Relaxed structures from a DFT study of these cases:
- Hf on Ga's site with added H near the interface of amorphous Al2O3 on amorphous InGa3Zn2O8
- Hf on Ga's site near the interface of amorphous Al2O3 on amorphous InGa3Zn2O8

They can include metastable forms and reference structures, such as a clean host or a free molecule. Learned potentials proposed many of the starting structures, and made any amorphous part.

A periodic cell (Al52Ga29HfIn10O158Zn20, charge +1), relaxed in r2SCAN:
270
Lattice="11 0 0 0 11 0 0 0 25.3497" pbc="T T T"
Ga 8.357 3.892 0.237
O 7.856 9.37 0.231
O 0.281 9.899 0.287
In 2.514 3.889 0.44
Zn 7.543 0.327 0.713
Zn 3.612 0.65 0.683
O 5.6 7.183 0.747
Ga 9.578 9.079 0.925
Ga 5.533 5.223 0.984
Ga 3.432 7.33 1.024
O 5.787 3.184 1.22
O 8.938 5.448 1.17
O 3.675 5.456 1.176
In 10.971 6.177 1.246
O 1.506 7.714 1.205
O 8.965 2.802 1.623
O 2.995 2.269 1.674
Zn 10.91 2.867 1.689
O 3.296 10.073 1.732
O 0.361 0.986 1.762
Zn 1.442 9.679 1.902
O 8.968 10.537 2.141
O 6.253 0.341 2.185
O 0.776 4.454 2.328
O 9.845 7.779 2.321
Ga 6.003 2.082 2.635
O 5.976 5.486 2.835
Zn 8.287 6.375 2.78
O 3.91 7.792 2.82
Ga 10.282 0.365 3.135
O 7.241 7.962 3.145
Zn 8.662 3.632 3.293
Ga 5.601 7.26 3.378
Ga 2.795 1.989 3.451
Ga 3.843 9.829 3.461
In 7.266 9.986 3.457
O 0.358 9.81 3.59
O 4.613 2.528 3.884
Zn 4.735 4.562 3.939
O 0.926 6.702 3.893
O 7.229 2.427 3.981
Ga 10.682 8.054 3.955
O 2.856 0.32 4.127
Ga 1.242 4.796 4.087
O 9.954 1.817 4.266
O 8.692 5.199 4.321
Zn 2.762 7.123 4.379
O 5.407 9.748 4.416
O 1.72 2.923 4.571
O 3.074 5.191 4.732
O 8.589 10.646 4.961
O 2.949 8.898 5.083
Zn 1.584 10.323 5.104
Ga 8.265 1.483 5.233
O 5.144 7.193 5.216
Ga 5.444 2.423 5.585
O 9.981 7.963 5.623
O 5.855 4.238 5.674
Zn 10.701 2.841 5.794
O 0.478 4.655 5.831
Ga 4.636 8.836 6.002
O 6.616 1.143 6.194
In 7.779 4.932 6.218
O 8.742 2.82 6.516
Zn 4.763 5.842 6.474
In 2.393 3.842 6.558
Zn 10.675 6.281 6.57
O 0.512 10.287 6.649
In 9.034 9.498 6.686
O 3.991 2.4 6.755
O 4.515 10.386 7.061
O 6.998 9.085 7.188
O 0.897 2.352 7.368
O 1.296 7.037 7.357
Ga 6.304 10.767 7.449
O 9.127 5.714 7.513
Zn 1.565 0.527 7.678
O 6.261 5.96 7.739
Ga 0.814 8.725 7.681
O 3.589 5.071 7.814
O 4.19 7.963 7.899
O 8.687 0.159 8.11
O 10.096 8.825 8.439
Ga 4.396 1.841 8.456
In 7.947 2.165 8.462
Zn 2.745 6.693 8.669
Ga 3.831 9.709 8.739
O 6.064 1.111 8.763
In 6.178 7.782 8.817
O 1.98 9.483 8.844
O 3.081 0.688 8.914
Ga 5.393 4.747 8.974
Ga 0.226 2.623 9.095
O 7.069 3.922 9.134
Zn 8.739 5.064 9.273
O 9.551 3.152 9.548
O 0.129 0.82 9.718
O 4.402 3.217 9.678
O 1.427 3.878 9.662
O 5.468 9.645 9.682
Ga 9.491 10.878 9.798
Ga 9.585 7.876 9.906
O 7.812 7.441 10.019
O 4.974 6.015 10.26
Zn 1.762 10.913 10.312
O 10.056 6.174 10.368
O 1.981 6.923 10.515
Zn 6.247 0.179 10.642
O 8.147 0.945 10.624
Ga 2.858 3.222 10.644
O 9.888 9.453 10.997
In 0.764 5.308 11.185
O 2.936 9.748 11.284
O 2.29 1.656 11.444
In 9.038 2.596 11.667
Zn 8 6.466 11.728
Ga 2.245 8.177 11.839
O 2.851 4.559 11.938
O 5.164 1.025 12.022
O 10.978 3.397 12.129
O 8.307 4.623 12.093
Hf 4.637 5.827 12.178
Zn 3.52 0.163 12.456
O 6.222 6.929 12.548
Ga 0.89 1.571 12.702
Ga 9.974 9.135 12.864
O 10.099 1.096 12.968
O 5.158 3.917 13.025
O 3.522 7.365 12.965
O 8.628 7.884 13.032
O 0.705 8.311 13.008
Ga 5.894 2.215 13.176
O 0.552 5.642 13.288
O 7.664 2.521 13.437
O 1.803 0.074 13.462
Zn 3.28 3.56 13.583
Ga 6.882 8.328 13.589
O 6.664 10.113 13.674
Al 8.103 4.234 13.775
Al 0.218 4.048 13.891
O 1.494 2.747 14.009
Al 0.699 7.048 14.283
O 9.842 9.964 14.527
O 9.617 3.915 14.619
Ga 9.638 0.812 14.758
O 7.549 5.605 14.759
Al 3.749 7.543 14.819
O 4.245 5.759 14.94
O 5.495 1.554 14.952
O 3.419 9.36 15.016
Al 6.486 0.018 15.14
O 5.847 7.679 15.087
Al 2.027 10.503 15.089
O 2.113 6.84 15.257
O 10.386 7.252 15.415
O 3.296 3.471 15.573
Al 5.904 5.846 15.577
O 8.082 0.516 15.814
O 0.888 4.306 15.784
Al 2.617 5.194 15.842
Al 8.774 6.545 15.796
Al 1.569 2.526 15.866
O 2.398 0.964 16.019
O 10.681 1.898 15.956
Al 10.078 8.955 16.047
Al 4.837 2.766 16.142
O 8.336 8.282 16.087
O 0.795 9.663 16.072
Al 9.889 3.57 16.418
O 5.91 4.164 16.374
O 5.816 9.935 16.38
Al 4.161 9.448 16.65
Al 6.657 8.325 16.683
O 9.077 5.185 16.912
O 8.197 2.893 16.984
O 4.122 7.723 16.955
O 6.811 6.415 17.113
Al 7.4 4.447 17.336
Al 8.059 1.229 17.466
O 4.459 1.989 17.638
O 2.684 5.351 17.59
O 3.05 10.236 17.655
O 1.693 2.608 17.768
Al 1.313 9.66 17.787
Al 2.835 1.059 17.913
Al 2.996 7.028 18.138
O 10.3 9.135 18.075
O 10.463 3.496 18.192
O 1.527 7.99 18.246
O 6.649 0.629 18.317
O 9.485 0.814 18.436
Al 1.329 4.376 18.372
O 6.919 8.595 18.415
Al 0.054 1.82 18.515
O 1.043 0.247 18.569
O 0.235 5.76 18.575
Al 9.57 5.097 18.946
Al 7.349 6.887 18.893
Al 10.876 7.464 18.948
O 9.102 6.911 19.033
O 7.613 4.823 19.054
Al 5.272 1.598 19.208
Al 9.566 10.257 19.332
Al 6.485 10.098 19.394
O 3.54 0.984 19.655
O 4.841 9.383 19.675
O 3.583 6.822 19.768
O 6.089 2.952 20.122
O 2.001 4.271 20.078
O 6.078 6.484 20.067
O 0.588 1.927 20.233
O 8.075 10.075 20.217
Al 1.095 0.181 20.478
Al 6.26 4.743 20.523
O 5.849 0.503 20.618
O 2.22 9.777 20.579
O 9.884 4.74 20.664
O 0.288 7.531 20.671
Al 5.019 7.861 20.657
Al 3.896 10.515 20.674
Al 3.054 5.529 20.828
O 10.553 10.346 20.757
Al 1.405 3.055 21.255
O 4.48 4.629 21.387
Al 6.68 1.861 21.489
Al 0.138 5.862 21.538
Al 1.833 8.181 21.539
O 6.361 8.602 21.63
O 1.895 6.272 21.923
O 3.689 8.208 21.895
Al 7.72 9.588 21.897
O 8.36 2.366 21.98
O 7.29 4.906 22.032
Al 8.983 4.245 22.154
O 1.114 0.43 22.269
O 2.785 2.474 22.256
O 0.486 3.993 22.396
O 4.025 10.957 22.477
Al 10.73 10.196 22.593
Al 4.228 3.424 22.671
O 9.207 9.068 22.718
O 5.72 2.489 22.847
O 9.865 6.053 22.762
O 7.21 0.11 22.86
O 0.924 8.852 23.039
Al 2.587 0.844 23.051
O 5.084 6.392 23.436
Al 8.541 1.372 23.47
Al 6.659 5.769 23.46
Al 4.286 7.909 23.502
Al 5.479 10.804 23.532
Al 9.32 7.485 23.556
O 10.045 0.486 23.875
O 9.326 3.788 23.956
Al 0.093 3.972 24.082
O 7.656 7.116 24.06
O 5.452 9.146 24.161
O 4.105 3.497 24.433
O 2.166 0.553 24.702
O 2.957 8.008 24.655
Al 5.762 2.611 24.776
O 6.687 4.577 24.84
Al 1.133 8.39 24.788
O 5.183 0.873 24.902
O 7.591 1.926 24.873
O 0.975 5.171 25.004
O 10.345 7.705 24.99
O 0.565 2.598 25.091
Al 6.642 8.193 25.085
Al 0.457 0.752 25.238

A periodic cell (Al52Ga29HfIn10O158Zn20, charge +1), relaxed in r2SCAN:
270
Lattice="11 0 0 0 11 0 0 0 25.3497" pbc="T T T"
Ga 8.359 3.856 0.228
O 7.869 9.358 0.241
O 0.279 9.895 0.285
In 2.505 3.887 0.438
Zn 7.553 0.303 0.675
Zn 3.605 0.669 0.658
O 5.663 7.189 0.833
Ga 5.54 5.198 0.934
Ga 9.59 9.059 0.933
Ga 3.389 7.318 1.001
O 5.795 3.145 1.205
O 8.957 5.408 1.169
O 3.688 5.46 1.154
In 10.973 6.156 1.227
O 1.492 7.709 1.196
O 8.966 2.768 1.625
O 3.002 2.276 1.672
Zn 10.912 2.862 1.688
O 3.295 10.11 1.725
O 0.389 0.983 1.75
Zn 1.454 9.687 1.887
O 6.285 0.297 2.153
O 9.008 10.516 2.154
O 0.805 4.442 2.321
O 9.883 7.753 2.334
Ga 6.033 2.031 2.604
O 6.037 5.429 2.765
Zn 8.328 6.359 2.78
O 3.92 7.818 2.757
Ga 10.334 0.347 3.122
O 7.292 7.952 3.13
Ga 5.639 7.232 3.163
Zn 8.637 3.624 3.269
Ga 2.825 1.966 3.442
Ga 3.867 9.846 3.436
In 7.314 9.97 3.443
O 0.397 9.795 3.604
O 4.655 2.474 3.862
Zn 4.802 4.52 3.877
O 1.013 6.692 3.884
O 7.261 2.341 3.976
Ga 10.755 8.022 3.95
O 2.865 0.31 4.144
Ga 1.304 4.792 4.072
O 10.031 1.764 4.288
O 8.748 5.171 4.306
Zn 2.864 7.098 4.329
O 5.442 9.805 4.387
O 1.763 2.908 4.57
O 3.15 5.155 4.689
O 5.193 7.166 5.046
O 2.997 8.887 5.044
O 8.582 10.621 5.007
Zn 1.619 10.283 5.129
Ga 8.356 1.475 5.235
Ga 5.531 2.403 5.545
O 5.934 4.205 5.577
O 10.093 7.936 5.64
Zn 10.772 2.864 5.792
O 0.573 4.663 5.825
Ga 4.707 8.793 5.888
In 7.858 4.91 6.208
O 6.744 1.236 6.311
Zn 4.84 5.813 6.33
O 8.845 2.838 6.489
In 2.485 3.774 6.519
Zn 10.756 6.248 6.6
O 4.099 2.342 6.743
In 9.222 9.51 6.686
O 0.59 10.212 6.717
O 4.738 10.33 7.03
O 7.202 9.067 7.264
O 0.968 2.394 7.393
Ga 6.511 10.758 7.409
O 9.199 5.701 7.518
O 1.341 6.989 7.478
O 6.357 5.866 7.573
O 4.283 7.902 7.632
Zn 1.495 0.557 7.749
O 3.717 5 7.729
Ga 0.883 8.68 7.809
O 8.765 0.183 8.078
Ga 4.477 1.762 8.438
In 8.053 2.19 8.443
O 10.162 8.866 8.545
Zn 2.913 6.62 8.557
In 6.369 7.647 8.616
Ga 3.908 9.605 8.553
O 3.176 0.556 8.815
O 6.107 0.927 8.858
Ga 5.425 4.711 8.911
O 2.113 9.334 8.965
O 7.111 3.906 9.086
Ga 0.349 2.68 9.162
Zn 8.864 5.12 9.322
O 9.646 3.186 9.527
O 0.272 0.771 9.603
O 4.497 3.145 9.659
O 1.622 3.854 9.722
Ga 9.613 10.857 9.761
O 4.971 6.237 9.917
O 7.947 7.145 9.938
O 5.232 9.129 9.857
Ga 9.67 7.818 9.993
O 10.381 6.191 10.336
Zn 1.993 10.881 10.311
O 8.289 1.006 10.572
O 2.353 7.05 10.727
Zn 6.408 0.569 10.767
Ga 3.024 3.153 10.769
O 9.831 9.445 11.03
Hf 4.477 7.688 11.196
In 1.044 5.317 11.267
O 2.351 1.541 11.422
O 3.117 9.634 11.422
In 9.154 2.65 11.688
Zn 7.808 6.433 11.818
O 3.013 4.465 12.006
O 5.212 1.12 12.112
O 0.034 3.471 12.068
O 8.211 4.579 12.102
Ga 2.021 8.331 12.134
O 6.094 7.416 12.254
Zn 3.597 0.183 12.576
Ga 0.978 1.539 12.746
O 10.196 1.023 12.831
Ga 9.816 9.226 12.912
O 3.499 7.611 13.054
O 8.525 7.906 13.05
O 0.52 8.348 13.14
O 0.586 5.668 13.324
Ga 6.087 2.023 13.443
Zn 4.153 4.544 13.449
O 1.868 10.994 13.463
O 7.941 2.216 13.554
O 5.937 3.848 13.592
Ga 6.824 8.42 13.66
Al 7.828 4.173 13.788
O 6.572 10.204 13.788
Al 0.149 4.052 13.861
O 1.31 2.717 14.055
Al 0.622 7.03 14.386
O 9.693 10.076 14.526
Ga 9.431 0.987 14.629
O 9.505 4.009 14.571
O 7.496 5.69 14.749
Al 3.731 7.573 14.863
O 4.206 5.764 14.985
O 5.47 1.482 15.127
O 5.774 7.685 15.078
O 3.372 9.382 15.117
Al 1.984 10.515 15.14
O 2.084 6.844 15.284
Al 6.441 10.976 15.341
O 3.236 3.493 15.544
O 10.308 7.309 15.472
Al 5.881 5.841 15.599
Al 1.535 2.555 15.817
O 0.791 4.328 15.826
Al 2.532 5.153 15.835
Al 8.712 6.567 15.795
O 8.037 0.475 15.916
O 10.529 1.925 15.927
O 2.328 0.978 16.045
Al 9.96 9.046 16.037
O 8.236 8.315 16.075
O 0.701 9.692 16.064
Al 4.74 2.808 16.168
Al 9.842 3.607 16.373
O 5.836 4.197 16.46
O 5.741 9.882 16.512
Al 6.583 8.29 16.745
Al 4.081 9.434 16.75
O 9.01 5.213 16.925
O 8.132 2.92 16.981
O 4.085 7.702 16.99
O 6.751 6.439 17.144
Al 7.348 4.454 17.37
Al 8.026 1.268 17.502
O 2.623 5.345 17.587
O 4.373 2.017 17.67
O 2.954 10.25 17.703
O 1.613 2.612 17.766
Al 1.209 9.675 17.786
Al 2.755 1.083 17.922
Al 2.918 7.012 18.134
O 10.233 9.167 18.09
O 10.394 3.52 18.193
O 1.463 8.004 18.235
O 6.596 0.662 18.338
Al 1.269 4.375 18.356
O 9.422 0.861 18.504
Al 10.99 1.848 18.524
O 6.896 8.59 18.468
O 0.961 0.258 18.585
O 0.2 5.772 18.598
Al 9.537 5.099 18.942
Al 7.318 6.885 18.928
Al 10.824 7.477 18.951
O 7.569 4.841 19.083
O 9.066 6.915 19.056
Al 5.204 1.617 19.215
Al 6.447 10.12 19.394
Al 9.521 10.289 19.354
O 3.469 0.998 19.68
O 4.802 9.399 19.672
O 3.532 6.832 19.76
O 6.036 2.967 20.132
O 1.977 4.271 20.067
O 6.035 6.492 20.094
O 0.546 1.939 20.244
O 8.029 10.098 20.238
Al 1.058 0.191 20.477
Al 6.223 4.752 20.531
O 5.791 0.516 20.63
Al 4.976 7.873 20.643
O 2.184 9.778 20.597
O 9.849 4.742 20.667
O 0.25 7.542 20.675
Al 3.854 10.528 20.674
Al 3.018 5.533 20.818
O 10.516 10.354 20.774
Al 1.391 3.058 21.245
O 4.448 4.658 21.416
Al 6.644 1.871 21.478
Al 0.107 5.863 21.523
Al 1.803 8.177 21.532
O 6.308 8.607 21.657
O 1.86 6.273 21.917
O 3.664 8.182 21.9
Al 7.687 9.578 21.903
O 8.328 2.362 21.971
O 7.264 4.907 22.037
Al 8.957 4.238 22.148
O 1.087 0.435 22.275
O 2.768 2.477 22.262
O 0.474 3.994 22.387
O 3.997 10.938 22.487
Al 10.707 10.193 22.591
Al 4.205 3.43 22.678
O 9.18 9.063 22.722
O 5.701 2.495 22.848
O 9.851 6.047 22.769
O 7.19 0.098 22.87
Al 2.566 0.843 23.043
O 0.899 8.85 23.041
Al 8.523 1.361 23.45
Al 6.652 5.769 23.465
O 5.079 6.396 23.544
Al 4.282 7.915 23.499
Al 5.461 10.786 23.523
Al 9.312 7.483 23.554
O 10.025 0.481 23.88
O 9.318 3.776 23.945
Al 0.084 3.972 24.067
O 7.652 7.112 24.066
O 5.443 9.139 24.189
O 4.1 3.495 24.443
O 2.946 8.019 24.65
O 2.154 0.56 24.696
Al 5.757 2.591 24.762
O 6.695 4.564 24.834
Al 1.118 8.392 24.778
O 5.18 0.862 24.891
O 7.591 1.921 24.864
O 0.979 5.167 24.991
O 10.335 7.697 24.993
O 0.549 2.602 25.089
Al 6.645 8.186 25.096
Al 0.446 0.753 25.224

A periodic cell (Al52Ga29HfIn10O158Zn20, charge +1), relaxed in r2SCAN:
270
Lattice="11 0 0 0 11 0 0 0 25.3497" pbc="T T T"
Ga 8.358 3.887 0.226
O 7.869 9.37 0.225
O 0.276 9.903 0.282
In 2.509 3.905 0.426
Zn 7.568 0.318 0.696
Zn 3.598 0.683 0.667
O 5.634 7.199 0.772
Ga 5.542 5.226 0.939
Ga 9.586 9.081 0.927
Ga 3.414 7.338 0.992
O 5.791 3.178 1.201
O 8.946 5.447 1.153
O 3.687 5.472 1.151
In 10.972 6.182 1.227
O 1.503 7.723 1.188
O 8.972 2.803 1.612
O 2.986 2.294 1.664
Zn 10.919 2.867 1.69
O 3.287 10.118 1.723
O 0.368 0.986 1.761
Zn 1.442 9.707 1.892
O 8.991 10.544 2.136
O 6.279 0.328 2.162
O 0.785 4.464 2.312
O 9.872 7.782 2.329
Ga 6.042 2.069 2.6
O 6.022 5.483 2.777
Zn 8.312 6.39 2.765
O 3.923 7.834 2.755
Ga 10.298 0.371 3.149
O 7.274 7.985 3.118
Ga 5.626 7.273 3.236
Zn 8.675 3.659 3.269
Ga 2.816 1.995 3.438
Ga 3.856 9.869 3.436
In 7.298 10.002 3.459
O 0.384 9.824 3.6
O 4.649 2.514 3.844
O 7.271 2.414 3.948
Zn 4.782 4.542 3.859
O 0.982 6.72 3.877
Ga 10.731 8.06 3.953
O 2.86 0.339 4.135
Ga 1.277 4.819 4.056
O 10.019 1.845 4.276
O 8.744 5.219 4.3
Zn 2.834 7.131 4.308
O 5.425 9.81 4.39
O 1.751 2.94 4.559
O 3.131 5.191 4.658
O 8.668 10.664 4.932
O 2.965 8.909 5.04
O 5.153 7.233 5.089
Zn 1.606 10.322 5.123
Ga 8.335 1.508 5.213
Ga 5.52 2.424 5.526
O 5.926 4.235 5.59
O 10.091 7.996 5.65
Zn 10.723 2.921 5.829
O 0.553 4.704 5.814
Ga 4.652 8.86 5.932
O 6.691 1.155 6.152
In 7.843 4.966 6.2
Zn 4.853 5.842 6.307
O 8.791 2.856 6.498
In 2.477 3.833 6.473
Zn 10.763 6.31 6.588
O 4.066 2.4 6.699
In 9.156 9.562 6.682
O 0.593 10.283 6.718
O 4.585 10.428 7.003
O 7.125 9.138 7.19
O 0.972 2.478 7.432
Ga 6.366 10.795 7.393
O 9.212 5.726 7.492
O 1.331 7.029 7.522
O 6.352 6.001 7.568
Zn 1.517 0.621 7.719
O 3.705 5.061 7.684
O 4.266 8.023 7.744
Ga 0.872 8.738 7.795
O 8.821 0.233 8.076
Ga 4.448 1.861 8.405
In 8.039 2.208 8.472
Zn 2.952 6.703 8.548
O 10.13 8.866 8.495
O 6.125 1.13 8.722
In 6.251 7.795 8.704
Ga 3.897 9.742 8.661
Ga 5.441 4.777 8.808
O 3.134 0.691 8.856
O 7.117 3.984 9.027
O 2.085 9.407 8.959
Ga 0.355 2.734 9.191
Zn 8.778 5.143 9.258
O 9.646 3.23 9.546
O 4.472 3.255 9.609
O 5.514 9.641 9.64
O 0.247 0.855 9.665
O 1.61 3.932 9.849
Ga 9.582 10.925 9.779
O 4.915 6.25 9.867
Ga 9.53 7.9 9.934
O 7.82 7.236 9.964
O 10.169 6.249 10.339
Zn 1.901 10.986 10.318
Zn 6.295 0.218 10.571
O 8.212 1.006 10.563
Ga 3.066 3.207 10.778
O 2.34 6.871 10.83
O 9.783 9.472 11.001
In 0.757 5.358 11.226
O 3.021 9.804 11.329
O 2.41 1.654 11.493
In 9.156 2.597 11.678
Hf 4.258 6.337 11.733
Zn 7.819 6.333 11.767
Ga 2.153 8.397 12.013
O 5.307 1.03 12.053
O 10.981 3.537 12.098
O 3.545 4.478 12.062
O 8.187 4.484 12.122
O 6.013 6.982 12.405
Zn 3.672 0.167 12.541
O 10.272 1.021 12.808
Ga 1.049 1.486 12.797
Ga 9.818 9.136 12.863
O 8.474 7.853 12.968
O 0.577 8.319 13.009
O 3.444 7.601 13.118
O 0.749 5.634 13.319
Ga 6.19 1.859 13.403
O 1.958 10.996 13.508
O 8.033 2.121 13.611
O 5.987 3.681 13.639
Ga 6.738 8.274 13.581
Zn 4.094 4.017 13.836
Al 7.831 4.101 13.817
O 6.563 10.067 13.792
Al 0.182 4.054 13.879
O 1.398 2.749 14.029
Al 0.72 7.061 14.307
O 9.702 10.023 14.464
Ga 9.436 0.939 14.588
O 9.534 4.044 14.585
O 7.487 5.623 14.768
Al 3.743 7.554 14.944
O 4.195 5.712 14.972
O 5.517 1.379 15.123
O 5.774 7.626 15.109
O 3.419 9.358 15.168
Al 2.037 10.482 15.171
O 2.09 6.844 15.342
O 10.338 7.282 15.334
Al 6.475 10.86 15.339
O 3.311 3.429 15.549
Al 5.873 5.795 15.615
Al 8.777 6.495 15.719
Al 1.496 2.508 15.821
O 0.846 4.302 15.812
O 8.069 0.391 15.919
O 10.556 1.922 15.862
Al 2.534 5.144 15.858
Al 9.976 8.998 15.976
O 0.707 9.66 16.049
O 2.325 0.962 16.064
O 8.286 8.219 16.087
Al 4.819 2.695 16.201
Al 9.824 3.572 16.377
O 5.841 4.136 16.471
O 5.781 9.81 16.547
Al 6.632 8.219 16.756
Al 4.116 9.395 16.816
O 9.025 5.192 16.923
O 8.134 2.884 16.953
O 4.078 7.655 17.003
O 6.72 6.376 17.177
Al 7.357 4.438 17.369
Al 8.029 1.225 17.489
O 2.643 5.3 17.604
O 4.378 1.952 17.69
O 2.941 10.219 17.701
O 1.615 2.594 17.768
Al 1.193 9.64 17.787
Al 2.746 1.047 17.941
Al 2.913 6.975 18.149
O 10.255 9.136 18.099
O 10.392 3.488 18.184
O 1.466 7.971 18.24
O 6.606 0.628 18.342
Al 1.282 4.346 18.375
O 9.438 0.84 18.485
Al 10.994 1.828 18.546
O 6.927 8.54 18.482
O 0.966 0.24 18.583
O 0.207 5.741 18.59
Al 7.33 6.837 18.946
Al 9.547 5.068 18.956
Al 10.828 7.447 18.963
O 7.59 4.791 19.089
O 9.077 6.875 19.079
Al 5.209 1.567 19.237
Al 9.54 10.271 19.347
Al 6.459 10.07 19.402
O 4.792 9.366 19.627
O 3.458 0.962 19.698
O 3.539 6.803 19.768
O 6.045 2.917 20.144
O 1.979 4.254 20.082
O 6.037 6.447 20.099
O 8.049 10.104 20.23
O 0.554 1.924 20.252
Al 1.076 0.173 20.48
Al 6.223 4.705 20.538
O 5.784 0.464 20.633
Al 4.984 7.844 20.624
O 2.181 9.751 20.591
O 9.87 4.71 20.676
O 0.262 7.508 20.682
Al 3.86 10.48 20.681
Al 3.028 5.511 20.835
O 10.529 10.342 20.771
Al 1.396 3.04 21.261
O 4.455 4.618 21.405
Al 6.656 1.814 21.495
Al 0.124 5.837 21.546
Al 1.806 8.162 21.536
O 6.329 8.615 21.586
O 1.881 6.264 21.934
O 3.678 8.2 21.879
Al 7.696 9.585 21.893
O 8.336 2.353 21.967
O 7.268 4.889 22.035
Al 8.952 4.217 22.145
O 1.094 0.423 22.274
O 2.773 2.458 22.267
O 0.497 3.994 22.4
O 3.996 10.927 22.49
Al 10.711 10.192 22.592
Al 4.213 3.404 22.676
O 9.183 9.066 22.718
O 7.189 0.117 22.847
O 9.856 6.036 22.775
O 5.704 2.467 22.85
Al 2.568 0.829 23.05
O 0.901 8.844 23.038
Al 6.652 5.773 23.449
Al 8.536 1.38 23.463
O 5.078 6.399 23.472
Al 9.319 7.482 23.549
Al 4.286 7.92 23.483
Al 5.46 10.805 23.527
O 10.029 0.486 23.879
O 9.318 3.757 23.94
O 7.651 7.12 24.044
Al 0.083 3.974 24.075
O 5.462 9.144 24.147
O 4.106 3.5 24.436
O 2.956 8.03 24.637
O 2.15 0.557 24.702
Al 5.758 2.598 24.768
O 6.695 4.581 24.826
Al 1.125 8.4 24.78
O 5.173 0.869 24.9
O 7.585 1.923 24.868
O 0.971 5.177 24.991
O 10.337 7.707 24.99
O 0.556 2.605 25.09
Al 6.651 8.198 25.076
Al 0.444 0.759 25.234
